Relaxed structures: amorphous SiO2/HfO2 with an oxide layer of 75% Al and 25% U

Each slab has the added oxide between SiO2 below and HfO2 above. Learned potentials melted, quenched and relaxed it. DFT then relaxed only its middle, for up to 12 steps.

A slab (Al6Hf24O111Si24U2), relaxed in r2SCAN:
167
Lattice="10.5 0 0 0 10.5 0 0 0 29" pbc="T T F"
O 1.223 1.496 5.341
O 0.797 4.043 5.334
O 8.543 4.627 5.31
O 10.306 6.548 5.332
O 3.434 2.932 5.625
O 5.775 4.204 5.571
O 0.224 9.252 5.67
Si 10.056 5 5.814
Si 1.808 2.898 5.95
Si 1.114 0.074 6.122
Si 7.151 4.893 6.134
O 6.842 6.506 6.166
O 2.092 7.518 6.162
Si 0.482 7.724 6.214
O 2.669 10.062 6.176
Si 4.738 3.371 6.528
O 4.549 8.046 6.472
Si 3.081 8.616 6.81
Si 5.918 7.465 7.103
O 5.706 2.26 7.298
O 10.038 4.964 7.446
O 0.391 0.531 7.491
O 1.788 3.089 7.588
O 7.397 4.171 7.581
O 6.677 8.809 7.585
O 8.363 1.619 7.676
O 4.088 4.281 7.724
O 0.072 7.45 7.79
Si 7.131 2.637 8.065
Si 9.507 0.617 8.298
O 1.87 5.605 8.45
O 5.611 6.534 8.395
O 2.691 8.867 8.375
O 8.942 9.605 8.403
Si 2.647 4.184 8.46
Si 0.286 5.98 8.47
Si 7.537 9.067 8.931
O 7.831 7.497 9.3
O 6.881 2.57 9.642
O 9.85 1.254 9.722
Si 6.562 6.625 9.719
Si 2.505 9.511 9.84
O 3.093 0.564 9.883
O 2.727 3.332 9.886
O 10.34 6.055 10.035
O 7.127 5.206 10.204
O 0.949 9.702 10.296
O 7.272 9.834 10.35
Si 2.662 1.915 10.674
Si 6.755 3.724 10.729
O 5.776 7.496 10.849
O 3.277 8.465 10.804
Si 0.083 0.453 10.911
O 5.228 3.874 11.247
O 1.151 1.637 11.392
Al 9.896 6.718 11.62
Si 4.394 7.699 11.671
O 8.787 8.032 11.675
Si 8.128 9.473 11.767
O 9.421 0.015 11.924
O 7.755 3.356 11.945
O 4.055 6.149 12.037
O 3.405 2.041 12.119
Si 4.958 4.882 12.484
O 9.12 5.528 12.77
O 0.621 7.171 12.905
O 4.574 8.605 13.023
O 1.8 9.732 12.997
O 7.155 9.651 13.031
Si 7.909 4.475 13.112
O 6.433 5.231 13.141
O 1.066 4.153 13.356
U 1.966 2.491 13.604
O 4.092 4.05 13.578
Si 0.983 8.516 13.735
Al 5.981 9.056 14.131
Al 3.206 9.671 14.145
O 0.242 1.787 14.205
O 8.515 3.833 14.467
O 10.184 8.937 14.622
Hf 10.205 5.296 14.7
O 2.767 0.961 14.826
O 3.727 6.29 14.847
O 2.18 8.37 14.9
Si 3.97 4.741 15.078
O 4.686 9.79 15.12
O 2.773 3.621 15.552
O 9.068 6.74 15.558
O 8.564 0.015 15.734
Hf 9.372 1.883 15.738
O 1.278 5.911 15.701
O 6.707 8.455 15.661
O 5.334 4.677 15.879
Al 2.661 7.014 16.015
O 5.13 1.982 16.11
O 10.322 3.814 16.241
U 8.934 8.627 16.264
Al 3.466 1.688 16.354
O 7.937 2.635 16.961
Hf 6.09 3.366 17.069
Hf 5.301 9.3 17.061
O 10.466 1.188 17.181
O 3.239 8.225 17.284
Hf 1.627 4.392 17.399
O 3.154 5.732 17.41
O 3.544 0.187 17.541
O 0.41 8.675 17.727
O 6.747 10.438 17.651
O 2.892 2.656 17.816
O 7.256 5.037 17.828
O 0.036 5.733 17.839
O 8.329 7.832 18.066
Hf 9.12 4.22 18.175
Al 2.054 9.369 18.193
O 5.481 7.821 18.48
O 0.487 3.347 18.782
O 5.537 2.569 18.857
Hf 6.986 6.538 19.105
Hf 3.636 6.792 19.066
Hf 7.144 1.144 19.169
Hf 3.792 1.461 19.215
Hf 10.434 1.458 19.156
Hf 0.316 7.058 19.221
O 8.652 2.64 19.355
O 1.807 0.355 19.463
O 2.096 8.144 19.521
O 1.856 5.614 19.615
O 8.876 0.138 19.653
O 5.28 0.19 19.725
O 5.249 5.59 19.681
O 8.876 5.665 19.705
O 0.071 1.444 21.299
O 3.577 1.44 21.294
O 7.083 1.44 21.294
O 0.081 6.696 21.308
O 3.587 6.695 21.3
O 7.081 6.693 21.303
O 0.078 4.17 21.497
O 3.581 4.167 21.485
O 7.081 4.165 21.494
O 0.076 9.415 21.5
O 3.577 9.415 21.493
O 7.081 9.412 21.496
Hf 1.827 0.032 21.783
Hf 5.33 0.029 21.777
Hf 8.827 0.032 21.784
Hf 1.832 5.286 21.784
Hf 5.331 5.284 21.782
Hf 8.829 5.285 21.79
Hf 0.077 2.697 22.884
Hf 3.579 2.697 22.876
Hf 7.078 2.693 22.881
Hf 0.078 7.948 22.893
Hf 3.58 7.946 22.887
Hf 7.079 7.945 22.89
O 5.33 1.401 23.246
O 1.827 1.405 23.251
O 8.825 1.402 23.257
O 1.832 3.845 23.306
O 5.326 3.843 23.307
O 8.827 3.844 23.314
O 1.837 6.654 23.258
O 5.33 6.651 23.259
O 8.828 6.653 23.265
O 1.828 9.097 23.314
O 5.328 9.095 23.31
O 8.827 9.096 23.318

A slab (Al6Hf24O111Si24U2), relaxed in r2SCAN:
167
Lattice="10.5 0 0 0 10.5 0 0 0 29" pbc="T T F"
O 4.267 8.167 5.207
O 4.216 2.88 5.335
O 5.078 5.465 5.26
O 3.462 0.288 5.45
O 9.48 2.924 5.647
O 1.594 2.156 5.729
O 6.843 3.628 5.699
O 1.657 8.867 5.846
Si 5.203 6.975 5.886
Si 3.172 1.799 6.006
Si 5.261 3.991 5.96
O 6.788 7.422 5.988
Si 3.259 9.254 5.957
O 10.28 0.239 6.082
O 8.656 5.58 6.17
O 9.494 8.159 6.218
Si 0.085 1.847 6.278
Si 8.335 3.964 6.274
Si 0.212 9.227 6.569
Si 8.275 7.118 6.65
O 4.516 6.729 7.326
O 3.715 9.208 7.527
O 3.427 1.845 7.617
O 4.916 3.97 7.572
O 0.013 2.103 7.88
O 8.313 3.641 7.854
O 0.502 9.185 8.188
O 8.092 7.309 8.27
Si 3.869 7.798 8.325
Si 4.4 2.756 8.546
Si 9.313 2.744 8.748
O 2.362 7.375 8.753
O 5.733 1.923 8.941
Si 1.063 8.218 9.347
O 8.305 1.599 9.391
O 3.496 3.292 9.724
O 10.274 7.264 9.732
O 4.712 7.712 9.712
Si 8.666 7.433 9.794
O 10.203 3.355 9.954
Si 6.91 2.022 10.084
O 8.1 8.768 10.634
O 1.393 9.152 10.56
O 8.071 6.252 10.754
O 7.341 3.376 10.944
O 3.856 5.477 11.079
O 6.199 1.134 11.231
Si 3.33 3.983 11.155
Si 4.351 7.041 11.171
O 3.605 0.298 11.293
Si 0.329 3.302 11.448
O 1.777 4.014 11.55
Al 2.496 9.489 11.811
Si 4.711 1.244 11.862
O 5.757 6.816 11.933
O 3.366 7.97 11.981
O 4.243 2.868 12.076
O 0.497 1.862 12.161
O 9.7 4.154 12.24
Si 7.271 6.447 12.158
Si 7.704 9.105 12.184
Si 8.133 3.803 12.309
O 6.1 9.321 12.508
O 8.527 10.262 12.864
O 7.408 5.083 12.98
O 7.934 7.678 13.063
O 1.611 10.168 13.16
O 4.994 0.882 13.463
Si 1.061 1.116 13.522
O 7.995 2.685 13.474
Si 5.308 9.779 13.831
O 2.332 2.013 14.127
O 3.496 4.647 14.076
O 3.968 9.097 14.342
Al 8.825 0.309 14.456
O 10.367 1.078 14.633
U 4.11 2.936 14.618
Si 7.584 2.798 15.037
O 6.303 9.627 15.141
O 6.253 3.752 15.201
O 0.776 4.564 15.161
O 1.655 7.4 15.235
O 7.516 1.22 15.344
O 6.266 6.493 15.519
Hf 7.526 7.927 15.71
O 9.004 9.498 15.659
U 2.102 5.568 15.808
O 4.798 1.633 15.864
O 8.462 3.613 16.139
Al 7.238 5.14 16.142
Hf 3.043 8.747 16.053
O 8.675 6.39 16.284
Al 5.982 0.418 16.447
O 3.277 3.688 16.371
O 1.613 10.022 16.447
O 3.512 6.747 16.761
O 4.539 9.904 17.097
Hf 10.317 10.125 17.073
O 10.133 1.58 17.737
O 6.894 1.163 17.777
O 10.374 8.153 17.824
O 7.406 8.252 17.757
O 7.126 4.962 17.934
O 1.845 4.845 17.994
Hf 8.897 3.109 18.245
O 9.727 4.905 18.284
Hf 8.941 6.758 18.329
O 2.807 8.494 18.341
O 2.75 1.35 18.351
Hf 3.397 3.346 18.385
O 4.308 5.127 18.636
Al 3.603 6.786 18.665
Al 3.557 10.196 18.664
O 0.079 10.152 19.231
O 5.121 2.975 19.402
O 5.138 7.141 19.488
Hf 1.05 1.395 19.564
Hf 6.347 1.362 19.644
Hf 6.054 5.064 19.565
Hf 1.093 8.387 19.581
Hf 6.485 8.608 19.583
O 5.096 10.199 19.593
Hf 0.79 4.916 19.675
O 10.333 3.048 19.778
O 7.657 3.079 19.916
O 10.342 6.755 19.896
O 2.388 6.616 20.014
O 7.615 6.718 19.999
O 2.309 3.288 20.085
O 2.397 10.169 20.142
O 7.64 10.219 20.124
O 1.221 1.442 21.718
O 6.471 1.438 21.719
O 1.221 4.939 21.72
O 6.468 4.941 21.72
O 1.22 8.441 21.718
O 6.471 8.436 21.718
O 3.748 1.441 21.919
O 9.001 1.437 21.918
O 3.748 4.943 21.919
O 8.998 4.935 21.919
O 3.749 8.441 21.917
O 8.999 8.438 21.916
Hf 2.638 3.191 22.203
Hf 7.888 3.186 22.204
Hf 2.637 6.692 22.204
Hf 7.888 6.687 22.203
Hf 2.638 10.19 22.203
Hf 7.889 10.189 22.203
Hf 5.223 1.439 23.306
Hf 10.477 1.436 23.306
Hf 5.223 4.941 23.307
Hf 10.474 4.935 23.306
Hf 5.226 8.439 23.305
Hf 10.473 8.437 23.305
O 1.272 3.188 23.676
O 4.078 3.193 23.731
O 6.519 3.188 23.675
O 9.331 3.186 23.731
O 1.272 6.69 23.677
O 4.081 6.693 23.73
O 6.522 6.692 23.678
O 9.331 6.687 23.728
O 1.272 10.188 23.676
O 4.08 10.189 23.73
O 6.521 10.191 23.675
O 9.331 10.187 23.73

A slab (Al6Hf24O111Si24U2), relaxed in r2SCAN:
167
Lattice="10.5 0 0 0 10.5 0 0 0 29" pbc="T T F"
O 6.141 0.869 5.192
O 4.824 8.987 5.313
O 6.362 3.542 5.419
O 5.346 5.989 5.371
O 8.602 1.873 5.479
O 3.577 0.885 5.813
Si 7.016 2.098 5.819
Si 4.957 0.007 5.921
O 10.083 3.88 5.942
O 0.947 1.643 5.953
O 1.465 5.712 6.047
O 9.335 6.486 6.003
Si 5.143 7.518 5.981
Si 9.977 2.309 6.288
Si 5.979 4.816 6.349
Si 10.425 5.354 6.499
O 6.708 7.78 6.461
Si 2.174 0.802 6.633
O 1.809 9.721 6.605
O 3.753 7.246 6.844
Si 7.979 6.825 6.879
O 7.331 5.355 7.068
Si 2.366 6.455 7.198
O 6.782 2.084 7.432
O 5.356 10.391 7.518
O 5.014 4.557 7.629
O 1.222 7.476 7.743
O 9.706 1.882 7.835
Si 1.21 9.049 7.953
O 10.347 5.186 8.114
O 2.41 1.189 8.229
O 8.545 7.534 8.199
O 10.334 9.829 8.228
Si 6.513 0.741 8.289
O 2.702 5.34 8.325
O 7.905 10.429 8.308
Si 9.359 0.531 8.669
Si 4.13 4.897 8.946
O 2.161 9.348 9.252
Si 2.519 0.378 9.636
O 4.657 6.276 9.634
Si 10.291 5.244 9.721
O 6.254 1.222 9.772
Si 8.319 7.328 9.79
O 4.046 3.787 10.126
O 8.824 5.844 10.135
O 9.434 0.851 10.255
O 3.92 0.414 10.398
O 10.271 3.776 10.448
O 6.821 7.415 10.382
O 0.884 6.164 10.452
O 9.156 8.461 10.585
O 1.504 1.021 10.695
Si 5.603 6.514 10.913
Si 5.303 0.916 11.007
Si 0.079 0.851 11.405
O 5.973 4.998 11.426
Si 4.82 3.822 11.588
O 5.274 2.284 11.854
O 5.868 10.206 11.92
Si 10.091 3.635 12.06
O 4.884 7.367 12.097
Si 9.495 8.697 12.15
Al 0.927 6.336 12.175
O 0.024 9.946 12.225
O 10.403 2.089 12.429
O 8.597 4.004 12.639
O 0.444 4.775 12.845
O 2.336 7.068 12.801
O 10.042 7.322 12.816
O 4.029 4.196 12.92
O 8.154 9.136 12.973
Si 6.945 10.196 13.123
Si 3.8 7.372 13.287
O 7.382 1.184 13.417
O 7.246 6.639 13.84
U 8.593 5.397 14.201
O 3.764 8.696 14.297
Al 4.801 4.56 14.447
O 6.15 9.515 14.419
O 4.281 6.304 14.476
O 6.557 3.978 14.551
Al 6.959 2.246 14.711
Al 4.529 10.166 15.086
O 9.655 4.507 15.325
O 3.154 0.807 15.583
O 5.645 1.293 15.59
Hf 7.128 8.075 15.589
O 8.4 2.023 15.718
O 9.015 7.367 15.669
O 10.013 10.312 15.807
O 4.167 3.785 15.851
Al 4.18 2.147 16.17
Hf 3.675 7.402 16.196
O 1.973 8.826 16.426
O 5.867 6.876 16.466
Hf 0.008 8.447 16.582
O 2.44 6.051 16.709
O 4.522 9.497 16.773
O 7.412 9.46 16.943
U 9.521 1.213 17.099
Hf 2.523 0.017 17.464
O 1.108 1.437 17.825
Hf 6.046 0.096 17.868
O 4.216 1.519 17.905
O 9.534 2.998 17.939
O 7.844 5.778 18
O 0.406 7.043 17.984
O 7.613 1.3 18.196
O 4.125 7.062 18.165
O 10.373 9.518 18.272
Hf 5.866 5.752 18.396
Al 2.517 5.663 18.454
Hf 9.626 5.533 18.746
O 1.103 4.579 18.814
O 3.899 4.604 18.868
O 6.258 3.856 19.014
O 2.566 9.409 19.184
O 5.586 9.555 19.385
Hf 0.623 2.787 19.621
Hf 4.365 2.815 19.629
Hf 7.814 2.721 19.687
Hf 0.724 8.205 19.657
Hf 4.236 8.233 19.75
O 2.328 6.871 19.988
O 9.556 1.529 20.111
O 2.493 2.035 20.084
O 9.321 4.125 20.096
O 5.76 6.755 20.081
O 9.679 6.945 20.144
O 5.973 1.666 20.165
O 0.717 2.833 21.779
O 4.21 2.835 21.777
O 7.718 2.833 21.776
O 0.715 8.082 21.774
O 4.21 8.085 21.774
O 7.718 8.083 21.772
O 0.72 0.306 21.969
O 4.218 0.31 21.968
O 7.72 0.308 21.97
O 0.721 5.555 21.97
O 4.218 5.559 21.969
O 7.72 5.557 21.964
Hf 2.468 1.427 22.262
Hf 5.97 1.425 22.26
Hf 9.47 1.424 22.262
Hf 2.468 6.676 22.26
Hf 5.97 6.674 22.255
Hf 9.471 6.674 22.257
Hf 0.72 4.089 23.363
Hf 4.218 4.092 23.36
Hf 7.721 4.091 23.357
Hf 0.718 9.338 23.359
Hf 4.218 9.341 23.358
Hf 7.719 9.337 23.357
O 2.468 2.799 23.734
O 5.968 2.8 23.728
O 9.469 2.797 23.732
O 2.466 8.049 23.73
O 5.969 8.048 23.723
O 9.468 8.046 23.726
O 2.471 5.242 23.79
O 5.972 5.24 23.784
O 9.468 5.24 23.786
O 2.47 10.491 23.788
O 5.969 10.489 23.787
O 9.47 10.487 23.788

A slab (Al6Hf24O111Si24U2), relaxed in r2SCAN:
167
Lattice="10.5 0 0 0 10.5 0 0 0 29" pbc="T T F"
O 1.266 4.502 5.219
O 0.423 7.21 5.327
O 9.204 5.132 5.396
O 2.024 1.841 5.545
O 6.231 4.824 5.584
O 1.295 9.807 5.612
O 7.524 7.031 5.653
O 6.347 9.361 5.734
Si 0.225 5.643 5.784
O 9.134 9.117 5.767
O 3.734 3.728 5.928
Si 2.143 3.384 6.048
Si 7.704 5.474 5.99
Si 0.193 8.676 6.052
O 3.873 10.435 6.136
Si 7.675 8.526 6.214
Si 2.305 0.413 6.278
Si 4.957 4.532 6.612
Si 5.14 9.681 6.809
O 4.251 5.845 7.251
O 0.579 5.734 7.377
O 7.866 5.01 7.539
O 4.654 8.32 7.548
O 1.551 3.405 7.59
O 0.396 8.59 7.644
O 5.615 3.677 7.829
O 7.579 8.41 7.84
O 2.048 0.667 7.862
O 5.914 10.472 8.011
O 7.849 2.363 8.278
Si 4.088 7.032 8.338
O 10.132 0.994 8.38
Si 7.139 3.821 8.358
Si 1.022 4.642 8.502
O 2.556 7.418 8.689
Si 7.001 9.549 8.834
Si 1.189 8.236 8.992
Si 1.059 0.689 9.098
Si 8.768 1.382 9.148
O 10.327 4.083 9.458
O 5.124 6.628 9.456
O 8.106 10.488 9.453
O 2.2 4.873 9.662
O 6.893 4.438 9.845
O 1.276 9.702 9.763
O 0.351 7.338 10.052
O 1.236 1.908 10.174
O 6.442 8.815 10.182
Si 5.832 5.524 10.418
O 9.113 2.08 10.551
Si 10.495 2.904 10.608
O 4.497 4.82 10.977
Si 2.917 5.101 11.126
O 6.619 6.437 11.45
O 2.297 6.554 11.605
Si 0.773 7.087 11.597
Si 6.714 8.054 11.599
O 0.058 3.517 12.091
O 8.164 8.263 12.221
O 3.141 9.554 12.217
O 10.089 6.206 12.297
O 2.699 4.231 12.471
O 7.459 0.291 12.59
O 0.607 0.843 12.567
O 0.576 8.387 12.615
O 5.548 8.426 12.671
O 7.746 4.284 12.943
Al 9.454 4.636 12.905
Al 1.583 9.884 12.869
Al 9.357 7.755 13.332
Si 4.211 9.051 13.325
Si 3.489 4.202 13.927
O 5.132 4.302 13.936
Si 6.714 3.826 14.11
O 4.808 10.381 14.129
U 0.668 1.988 14.208
U 7.412 0.271 14.346
O 6.618 2.222 14.272
O 2.983 2.638 14.255
O 3.398 8.08 14.344
O 2.026 0.192 14.448
O 9.382 1.372 14.454
O 10.009 4.06 14.571
O 9.139 6.352 14.618
O 9.209 8.964 14.649
Al 3.607 1.006 14.765
O 2.857 5.356 14.866
Al 2.477 7.026 15.364
O 7.472 4.411 15.487
Si 9.008 4.961 15.536
O 0.696 7.198 15.891
Al 9.32 7.76 15.943
O 7.493 0.469 16.174
O 0.9 1.952 16.185
O 4.062 1.455 16.313
O 7.625 7.384 16.269
O 9.484 5.134 17.116
O 2.803 7.353 17.117
Hf 0.847 6.508 17.836
O 9.511 7.593 17.836
O 9.275 2.391 17.913
O 9.455 10.317 17.929
Hf 0.486 1.15 18.026
O 6.066 2.377 17.986
O 2.4 5.091 17.962
O 5.818 5.173 17.951
Hf 7.434 6.605 17.982
O 5.711 7.662 17.984
O 2.369 0.229 18.062
Hf 4.373 1.147 18.125
O 5.929 10.349 18.076
Hf 7.662 1.146 18.287
Hf 4.166 6.417 18.292
O 0.829 2.641 19.339
O 3.97 2.752 19.328
O 0.958 7.939 19.261
Hf 5.95 3.791 19.401
Hf 9.348 3.803 19.39
Hf 9.46 8.978 19.419
Hf 2.357 3.918 19.532
Hf 5.855 9.001 19.496
Hf 2.417 9.317 19.512
O 3.937 7.938 19.631
O 7.661 7.935 19.56
O 7.795 5.156 19.694
O 7.691 2.646 19.825
O 0.49 5.201 19.771
O 0.59 10.415 19.941
O 7.731 10.415 19.931
O 4.144 5.204 19.97
O 4.18 10.455 19.97
O 2.401 4.047 21.574
O 5.905 4.039 21.577
O 9.401 4.043 21.574
O 2.396 9.293 21.574
O 5.902 9.29 21.579
O 9.393 9.293 21.577
O 2.401 1.318 21.775
O 5.902 1.314 21.782
O 9.399 1.318 21.778
O 2.399 6.57 21.759
O 5.898 6.564 21.767
O 9.396 6.567 21.764
Hf 0.648 0.203 22.063
Hf 4.149 0.203 22.07
Hf 7.65 0.201 22.07
Hf 7.648 5.448 22.057
Hf 0.648 5.452 22.052
Hf 4.147 5.45 22.057
Hf 2.401 2.789 23.16
Hf 5.903 2.786 23.164
Hf 9.403 2.789 23.162
Hf 2.397 8.034 23.153
Hf 5.899 8.031 23.157
Hf 9.397 8.032 23.156
O 0.65 4.078 23.525
O 4.149 4.077 23.529
O 7.653 4.076 23.532
O 0.644 9.323 23.528
O 4.144 9.322 23.532
O 7.647 9.32 23.537
O 0.652 1.637 23.591
O 4.151 1.637 23.596
O 7.653 1.635 23.598
O 0.649 6.882 23.579
O 4.146 6.882 23.583
O 7.648 6.88 23.584

A slab (Al6Hf24O111Si24U2), relaxed in r2SCAN:
167
Lattice="10.5 0 0 0 10.5 0 0 0 29" pbc="T T F"
O 4.432 2.27 5.173
O 1.666 3.479 5.29
O 6.175 0.134 5.459
O 9.395 3.806 5.518
O 7.003 2.709 5.591
O 8.606 9.774 5.842
Si 5.783 1.675 5.901
Si 3.135 2.977 5.906
O 7.207 5.324 6.133
O 6.801 7.912 6.115
Si 0.353 3.848 6.242
Si 7.929 3.869 6.244
O 0.163 8.031 6.165
Si 7.053 9.508 6.285
O 0.58 0.2 6.399
O 3.737 4.37 6.471
O 2.503 6.864 6.618
Si 10.016 9.482 6.582
O 2.725 1.775 6.912
O 0.433 5.36 6.858
Si 6.63 6.561 7.02
Si 0.928 6.899 7.071
Si 3.577 5.791 7.217
O 5.041 6.431 7.309
Si 1.262 1.297 7.402
O 0.365 2.667 7.388
O 5.627 1.62 7.535
O 8.175 3.65 7.831
O 6.676 9.743 7.858
O 9.646 9.429 8.15
O 7.392 6.573 8.465
Si 6.426 0.661 8.593
O 2.892 5.455 8.649
O 0.65 7.372 8.627
O 1.536 0.612 8.83
O 7.923 1.244 8.855
Si 8.066 2.832 9.228
Si 10.268 8.539 9.346
O 5.599 0.132 9.852
O 9.491 3.049 9.935
Si 7.999 6.696 9.965
O 9.035 7.91 10.144
O 6.797 3.252 10.241
O 0.951 4.931 10.218
Si 2.437 5.612 10.203
Si 1.539 0.201 10.367
O 0.589 9.399 10.435
O 8.824 5.417 10.583
Si 10.051 4.341 10.727
O 6.721 7.071 10.846
O 2.269 7.162 10.761
O 3.067 10.345 10.767
Si 4.568 0.375 11.064
O 4.566 2.002 11.123
O 3.504 4.942 11.197
O 0.927 1.389 11.26
Si 5.968 2.742 11.582
O 4.507 8.051 11.764
Si 2.929 7.791 12.099
O 10.383 3.706 12.209
Si 5.974 7.467 12.198
O 6.964 1.815 12.447
Si 0.659 2.32 12.541
O 5.138 10.325 12.452
O 5.204 3.661 12.739
Al 4.317 5.252 12.726
O 2.039 8.914 12.86
O 5.721 6.193 13.095
O 7.035 8.352 13.135
O 3.011 6.585 13.217
O 2.07 2.527 13.287
Al 6.173 0.699 13.522
O 10.234 1.476 13.592
Hf 3.799 2.729 14.123
Al 1.406 9.058 14.44
O 3.877 4.78 14.491
O 5.034 1.38 14.626
O 10.112 9.543 14.653
O 7.313 10.351 14.682
Si 10.445 0.664 14.937
Al 2.657 6.265 14.912
U 7.952 8.583 14.962
O 1.266 5.233 15.135
O 8.85 6.879 15.105
O 1.603 0.266 15.226
O 2.117 7.919 15.522
O 6.454 4.35 15.582
O 6.476 7.208 16.012
O 9.831 1.388 16.199
O 3.406 2.984 16.198
Hf 7.955 5.315 16.265
O 9.724 4.317 16.419
Hf 4.698 4.575 16.389
Si 0.727 4.941 16.574
O 3.382 6.131 16.582
Al 2.125 0.173 16.915
O 7.723 9.071 17.147
O 3.677 0.605 17.648
O 1.291 3.801 17.641
O 0.855 6.22 17.639
O 1.423 9.274 17.673
Hf 2.551 7.593 17.78
Hf 9.691 2.512 17.904
O 7.833 3.879 17.918
O 5.373 5.785 17.945
O 8.117 6.468 17.949
O 1.197 1.296 18.006
U 6.376 7.76 18.032
O 4.425 8.518 17.952
O 7.942 1.468 18.135
Hf 2.941 2.568 18.224
O 5 3.247 18.183
Al 6.656 2.669 18.76
O 9.928 3.975 19.409
Hf 8.107 0.004 19.515
Hf 1.088 5.244 19.509
O 6.363 9.316 19.476
O 9.696 9.333 19.465
Hf 0.903 10.295 19.528
Hf 4.343 10.311 19.477
O 2.95 4.111 19.582
Hf 8.299 5.221 19.567
O 2.665 6.652 19.628
Hf 4.875 4.898 19.665
O 6.242 1.338 19.934
O 9.861 1.353 19.857
O 2.72 9.333 19.859
O 3.054 1.439 19.974
O 9.925 6.427 20.043
O 6.395 6.611 19.984
O 6.587 3.976 20.052
O 1.118 0.221 21.607
O 4.62 0.225 21.606
O 8.126 0.221 21.607
O 1.117 5.471 21.608
O 4.616 5.474 21.605
O 8.126 5.473 21.607
O 1.118 2.749 21.803
O 8.115 2.75 21.805
O 4.614 2.752 21.799
O 1.114 7.999 21.806
O 4.614 8.001 21.803
O 8.112 7.999 21.805
Hf 2.865 1.638 22.09
Hf 6.364 1.64 22.091
Hf 9.866 1.636 22.09
Hf 2.863 6.889 22.092
Hf 6.362 6.888 22.093
Hf 9.864 6.886 22.093
Hf 1.117 4.223 23.192
Hf 4.615 4.224 23.19
Hf 8.118 4.223 23.191
Hf 1.115 9.474 23.192
Hf 4.615 9.474 23.192
Hf 8.115 9.473 23.192
O 2.865 0.269 23.563
O 6.367 0.268 23.561
O 9.867 0.267 23.564
O 2.867 3.077 23.616
O 6.363 3.078 23.616
O 9.867 3.077 23.614
O 2.865 5.519 23.564
O 6.366 5.517 23.562
O 9.868 5.518 23.567
O 2.866 8.329 23.617
O 6.361 8.327 23.619
O 9.863 8.326 23.617
